Relaxed structures: GaAs/Al0.125Ga0.875As0.5625P0.4375 on GaAs(001)

Each layer is strained to the substrate's lattice, and an alloy is one quasirandom cell.

A superlattice of the two layers (Al4As39Ga44P9), relaxed in r2SCAN:
96
Lattice="7.9917 0 0 0 7.9917 0 0 0 33.3672" pbc="T T T"
Ga 0.004 0.002 0.748
Ga 3.992 0.036 0.716
Ga 4.003 3.957 0.7
Ga 7.985 3.994 0.729
As 2.006 0.008 2.141
As 5.986 0.007 2.137
As 2.005 3.988 2.119
As 5.986 3.989 2.133
Ga 1.998 2.002 3.546
Ga 5.993 1.999 3.549
Ga 2.007 5.99 3.533
Ga 5.985 5.993 3.536
As 0.001 5.993 4.939
As 0.001 2 4.955
As 3.995 2 4.957
As 3.995 5.992 4.955
Ga 3.995 0 6.363
Ga 0 3.999 6.36
Ga 3.996 3.997 6.365
Ga 0.001 7.989 6.358
As 1.997 0 7.77
As 5.995 -0.001 7.771
As 1.997 3.998 7.771
As 5.995 3.998 7.771
Ga 1.998 1.999 9.178
Ga 5.995 1.999 9.179
Ga 1.998 5.994 9.179
Ga 5.994 5.994 9.181
As 0.001 2 10.589
As 3.995 1.999 10.59
As 0.001 5.993 10.588
As 3.995 5.993 10.587
Ga 0 0 11.993
Ga 0.003 3.997 11.999
Ga 3.993 3.998 12
Ga 3.997 7.99 11.996
As 1.998 3.999 13.418
As 5.995 4 13.403
As 1.996 7.989 13.401
As 5.996 7.989 13.402
Ga 1.999 1.989 14.813
Ga 5.994 2 14.803
Ga 1.991 6.003 14.826
Ga 6.002 5.993 14.817
As 4.001 1.989 16.216
As 7.988 1.984 16.217
As 4.001 6.003 16.22
As 7.988 6.005 16.246
Ga 4.035 0.001 17.645
Ga 0.002 3.978 17.619
Ga 3.995 3.995 17.607
Al 7.949 0.014 17.664
As 2.004 0.009 19.027
P 5.985 0.011 19.009
As 2.006 3.988 19.03
As 5.988 3.989 19.011
Al 5.989 6.041 20.35
Ga 5.952 1.956 20.387
Ga 2.002 5.997 20.425
Ga 2.048 1.995 20.455
P 4.024 1.99 21.777
As 7.971 1.991 21.787
As 4.023 6 21.791
As 7.963 6.001 21.788
Ga 4.051 3.941 23.139
Ga 7.942 0.002 23.201
Ga 4.044 0.053 23.153
Ga 7.936 3.994 23.188
As 2.012 0.016 24.527
P 5.978 0.014 24.532
As 2.013 3.979 24.522
P 5.977 3.981 24.528
Ga 5.944 5.991 25.826
Ga 2 1.993 25.948
Ga 5.988 2 25.867
Ga 2.051 5.997 25.903
P 4.017 1.991 27.219
P 7.967 1.99 27.218
P 4.02 6 27.221
As 7.97 6 27.226
Ga 4.048 0.004 28.549
Ga 4.01 3.991 28.513
Al 7.936 0.055 28.593
Ga 7.978 3.939 28.56
As 2.011 0.018 29.922
P 5.978 0.019 29.945
As 2.015 3.978 29.929
As 5.977 3.981 29.956
Ga 5.935 1.953 31.338
Ga 2 5.997 31.305
Al 5.99 6.043 31.278
Ga 2.06 1.993 31.361
P 4.002 1.988 32.723
As 7.988 1.989 32.699
As 4.003 6 32.699
As 7.983 6.003 32.697
